Relaxed structures: P63/mmc InSe(0001) on I41/amd ScVO4(100)

6 cells of InSe(0001) on 2 of ScVO4(100), with [1-100] along [010]; the film is strained by +1.3% and −2.8% in the plane and +0.6% along its normal. The learned potential PET-MAD placed the film on the substrate, for up to three pairs of terminations. DFT then relaxed up to 6 Å on each side of the interface, with the rest of the substrate held and the rest of the film rigid, and the same atoms of each slab alone.

The interface (36 In, 96 O, 24 Sc, 36 Se and 24 V atoms), relaxed in r2SCAN+rVV10:
216
Lattice="0 6.7749 0 -12.2351 0 0 0 0 57.6" pbc="T T F"
O -7.336 3.384 6.681
O -1.219 3.384 6.681
O -6.421 6.774 6.684
O -0.304 6.774 6.684
O -8.764 1.291 7.783
O -2.646 1.291 7.783
O -11.113 2.09 7.781
O -4.995 2.09 7.781
V -6.136 3.385 7.828
V -0.019 3.385 7.828
O -11.112 4.68 7.777
O -4.995 4.68 7.777
O -8.762 5.478 7.779
O -2.645 5.478 7.779
V -7.621 6.772 7.831
V -1.504 6.772 7.831
Sc -9.107 3.385 8.004
Sc -2.989 3.385 8.004
Sc -10.767 6.772 8.001
Sc -4.65 6.772 8.001
O -7.188 3.386 9.211
O -1.071 3.386 9.211
O -6.57 6.769 9.214
O -0.453 6.769 9.214
O -9.597 3.387 9.999
O -3.48 3.387 9.999
O -10.282 6.771 10
O -4.165 6.771 10
V -9.175 0 11.302
V -3.058 0 11.302
O -8.088 1.305 11.3
O -1.97 1.305 11.3
O -11.791 2.082 11.301
O -5.674 2.082 11.301
V -10.704 3.386 11.301
Sc -7.624 3.388 11.275
V -4.587 3.386 11.301
Sc -1.507 3.388 11.275
O -11.794 4.69 11.303
O -5.677 4.69 11.303
O -8.088 5.47 11.305
O -1.971 5.47 11.305
Sc -6.133 6.774 11.277
Sc -0.016 6.774 11.277
O -10.269 0 12.599
O -4.152 0 12.599
O -9.613 3.387 12.599
O -3.495 3.387 12.599
O -6.554 0 13.369
O -0.436 0 13.369
O -7.21 3.387 13.369
O -1.093 3.387 13.369
Sc -10.706 0 14.678
V -7.647 0 14.678
Sc -4.588 0 14.678
V -1.529 0 14.678
O -8.74 1.309 14.678
O -2.622 1.309 14.678
O -11.142 2.079 14.678
O -5.025 2.079 14.678
Sc -9.176 3.387 14.678
V -6.118 3.387 14.678
Sc -3.059 3.387 14.678
V 0 3.387 14.678
O -11.142 4.696 14.678
O -5.025 4.696 14.678
O -8.74 5.466 14.678
O -2.622 5.466 14.678
O -6.554 0 15.986
O -0.436 0 15.986
O -7.21 3.387 15.986
O -1.093 3.387 15.986
O -10.269 0 16.756
O -4.152 0 16.756
O -9.613 3.387 16.756
O -3.495 3.387 16.756
V -9.176 0 18.065
Sc -6.118 0 18.065
V -3.059 0 18.065
Sc 0 0 18.065
O -8.083 1.309 18.065
O -1.966 1.309 18.065
O -11.799 2.079 18.065
O -5.681 2.079 18.065
V -10.706 3.387 18.065
Sc -7.647 3.387 18.065
V -4.588 3.387 18.065
Sc -1.529 3.387 18.065
O -11.799 4.696 18.065
O -5.681 4.696 18.065
O -8.083 5.466 18.065
O -1.966 5.466 18.065
O -10.269 0 19.374
O -4.152 0 19.374
O -9.613 3.387 19.374
O -3.495 3.387 19.374
O -6.554 0 20.144
O -0.436 0 20.144
O -7.21 3.387 20.144
O -1.093 3.387 20.144
O -2.657 1.25 21.433
O -11.108 2.138 21.435
O -4.99 4.637 21.434
O -8.775 5.526 21.433
Sc -10.681 0.043 21.461
V -7.627 0.018 21.455
O -8.662 1.364 21.453
O -5.104 2.025 21.454
Sc -3.085 3.345 21.462
Sc -9.202 3.431 21.462
V -6.138 3.371 21.455
V -0.021 3.405 21.455
O -11.221 4.751 21.453
O -2.545 5.412 21.453
Sc -4.563 6.732 21.462
V -1.51 6.758 21.454
O -0.374 0.082 22.736
O -1.158 3.306 22.735
O -7.275 3.471 22.735
O -6.491 6.693 22.736
O -10.161 0.3 23.518
O -3.606 3.085 23.519
O -9.724 3.693 23.519
O -4.043 6.476 23.518
Sc -11.981 0.361 24.72
Sc -1.785 3.03 24.72
Sc -7.902 3.748 24.719
Sc -5.864 6.417 24.721
V -9.114 0.359 24.908
O -8.187 1.744 24.942
V -4.652 3.031 24.911
V -10.768 3.746 24.911
O -2.068 5.034 24.945
V -2.996 6.418 24.909
O -1.798 0.939 25
O -5.577 1.645 24.955
O -11.968 2.453 24.996
O -5.85 4.326 24.997
O -11.692 5.133 24.955
O -7.915 5.839 25
O -10.313 0.412 26.061
O -3.453 2.987 26.063
O -9.568 3.79 26.062
O -4.193 6.368 26.062
Se -0.756 1.708 28.541
Se -6.87 5.095 28.541
Se -8.886 1.699 28.598
Se -4.86 1.684 28.594
Se -10.975 5.087 28.599
Se -2.766 5.072 28.593
In -10.952 0.617 29.84
In -2.792 0.604 29.839
In -8.909 4.004 29.84
In -4.834 3.991 29.838
In -6.874 0.596 29.886
In -0.752 3.984 29.886
In -10.953 0.61 32.632
In -2.792 0.609 32.632
In -8.909 3.997 32.632
In -4.835 3.997 32.631
In -6.873 0.601 32.654
In -0.754 3.988 32.654
Se -8.912 1.698 33.92
Se -4.833 1.698 33.92
Se -0.755 1.698 33.92
Se -10.951 5.085 33.92
Se -6.872 5.085 33.92
Se -2.794 5.085 33.92
Se -10.952 0.617 37.064
Se -6.873 0.617 37.064
Se -2.795 0.617 37.064
Se -8.912 4.004 37.064
Se -4.834 4.004 37.064
Se -0.756 4.004 37.064
In -8.912 1.71 38.348
In -4.834 1.71 38.348
In -0.756 1.71 38.348
In -10.952 5.097 38.348
In -6.873 5.097 38.348
In -2.795 5.097 38.348
In -8.912 1.711 41.139
In -4.833 1.711 41.139
In -0.755 1.711 41.139
In -10.951 5.098 41.139
In -6.872 5.098 41.139
In -2.794 5.098 41.139
Se -10.951 0.618 42.423
Se -6.872 0.618 42.423
Se -2.794 0.618 42.423
Se -8.912 4.005 42.423
Se -4.833 4.005 42.423
Se -0.755 4.005 42.423
Se -8.913 1.698 45.567
Se -4.834 1.698 45.567
Se -0.756 1.698 45.567
Se -10.952 5.085 45.567
Se -6.874 5.085 45.567
Se -2.795 5.085 45.567
In -10.952 0.605 46.85
In -6.874 0.605 46.85
In -2.795 0.605 46.85
In -8.913 3.993 46.85
In -4.835 3.993 46.85
In -0.756 3.993 46.85
In -10.947 0.608 49.645
In -6.869 0.608 49.645
In -2.79 0.608 49.645
In -8.908 3.995 49.645
In -4.829 3.995 49.645
In -0.751 3.995 49.645
Se -8.907 1.698 50.93
Se -4.829 1.698 50.93
Se -0.75 1.698 50.93
Se -10.946 5.086 50.93
Se -6.868 5.086 50.93
Se -2.79 5.086 50.93

The strained slab of P63/mmc InSe(0001) alone (36 In and 36 Se atoms), relaxed in r2SCAN+rVV10:
72
Lattice="0 6.7749 0 -12.2351 0 0 0 0 35.84" pbc="T T F"
Se -8.91 1.696 6.734
Se -4.832 1.696 6.735
Se -0.753 1.696 6.734
Se -10.95 5.083 6.735
Se -6.871 5.083 6.735
Se -2.793 5.083 6.735
In -10.95 0.603 8.021
In -6.871 0.604 8.021
In -2.793 0.604 8.021
In -8.911 3.991 8.02
In -4.832 3.991 8.021
In -0.753 3.991 8.021
In -10.954 0.602 10.813
In -6.876 0.602 10.813
In -2.798 0.602 10.814
In -8.915 3.989 10.813
In -4.837 3.989 10.813
In -0.759 3.989 10.813
Se -8.915 1.694 12.096
Se -4.837 1.694 12.096
Se -0.759 1.694 12.096
Se -10.955 5.081 12.096
Se -6.876 5.081 12.096
Se -2.798 5.081 12.096
Se -10.956 0.613 15.24
Se -6.877 0.613 15.24
Se -2.799 0.613 15.24
Se -8.916 4 15.24
Se -4.838 4 15.24
Se -0.76 4 15.24
In -8.916 1.706 16.524
In -4.838 1.706 16.524
In -0.76 1.706 16.524
In -10.956 5.093 16.524
In -6.877 5.093 16.524
In -2.799 5.093 16.524
In -8.915 1.707 19.315
In -4.837 1.707 19.315
In -0.759 1.707 19.315
In -10.955 5.094 19.315
In -6.876 5.094 19.315
In -2.798 5.094 19.315
Se -10.955 0.614 20.599
Se -6.876 0.614 20.599
Se -2.798 0.614 20.599
Se -8.915 4.001 20.599
Se -4.837 4.001 20.599
Se -0.759 4.001 20.599
Se -8.917 1.694 23.743
Se -4.838 1.694 23.743
Se -0.76 1.694 23.743
Se -10.956 5.081 23.743
Se -6.878 5.081 23.743
Se -2.799 5.081 23.743
In -10.956 0.601 25.026
In -6.878 0.601 25.026
In -2.799 0.601 25.026
In -8.917 3.989 25.026
In -4.838 3.989 25.026
In -0.76 3.989 25.026
In -10.951 0.604 27.821
In -6.872 0.604 27.821
In -2.794 0.604 27.821
In -8.912 3.991 27.821
In -4.833 3.991 27.821
In -0.755 3.991 27.821
Se -8.911 1.694 29.106
Se -4.833 1.694 29.106
Se -0.754 1.694 29.106
Se -10.95 5.082 29.106
Se -6.872 5.082 29.106
Se -2.794 5.082 29.106
